Relaxed point defects in CaInN (P63mc)

Each is one defect in a periodic cell, named by the atoms that it adds and removes. Nearby atoms may have rearranged, and its site needn't be the most stable one. Unless it was free, the lattice is the bulk crystal's, which may come from another functional.

One N vacancy (Ca24In24N23, net moment 0.7 μB), relaxed in r2SCAN+rVV10:
71
Lattice="0 0 10.7576 10.336 5.9675 0 -10.336 5.9675 0" pbc="T T T"
N -3.441 2.002 1.21
N 3.441 2.002 1.21
N -5.177 4.978 1.234
N -1.732 4.962 1.21
N 1.732 4.962 1.21
N 5.177 4.978 1.234
N 0 7.946 1.234
N -3.445 7.957 1.24
N 3.445 7.957 1.24
N -1.709 10.938 1.21
N 1.709 10.938 1.21
In -6.892 3.988 2.529
In -3.441 3.976 2.515
In 3.441 3.976 2.515
In 6.892 3.988 2.529
In -5.177 6.958 2.529
In -1.715 6.956 2.529
In 1.715 6.956 2.529
In 5.177 6.958 2.529
In 0 9.951 2.515
In 0 4.042 2.572
In -8.558 6.93 2.572
In 8.558 6.93 2.572
Ca 0 0.001 5.343
Ca -1.722 2.983 5.343
Ca 1.722 2.983 5.343
Ca -3.442 5.97 5.342
Ca 3.442 5.97 5.342
Ca -5.167 8.948 5.342
Ca 5.167 8.948 5.342
Ca -1.726 8.953 5.342
Ca 1.726 8.953 5.342
Ca -6.882 5.963 5.358
Ca 0 5.977 5.358
Ca 6.882 5.963 5.358
N -1.721 0.995 6.62
N 1.721 0.995 6.62
N -3.446 3.979 6.607
N 0 3.977 6.62
N 3.446 3.979 6.607
N -5.164 6.963 6.619
N -1.726 6.965 6.619
N 1.726 6.965 6.619
N 5.164 6.963 6.619
N -3.447 9.942 6.619
N 0 9.945 6.607
N 3.447 9.942 6.619
In 0 1.989 7.904
In -5.163 4.97 7.901
In -1.727 4.979 7.893
In 1.727 4.979 7.893
In 5.163 4.97 7.901
In -6.883 7.958 7.893
In -3.445 7.957 7.901
In 0 7.962 7.901
In 3.445 7.957 7.901
In 6.883 7.958 7.893
In -1.726 10.934 7.893
In 1.726 10.934 7.893
Ca -1.803 3.03 10.66
Ca 1.803 3.03 10.66
Ca -6.899 5.972 10.719
Ca -3.463 5.98 10.726
Ca 0 5.958 10.719
Ca 3.463 5.98 10.726
Ca 6.899 5.972 10.719
Ca -1.724 8.93 10.726
Ca 1.724 8.93 10.726
Ca -5.148 8.961 10.726
Ca 5.148 8.961 10.726
Ca 0 11.843 10.66
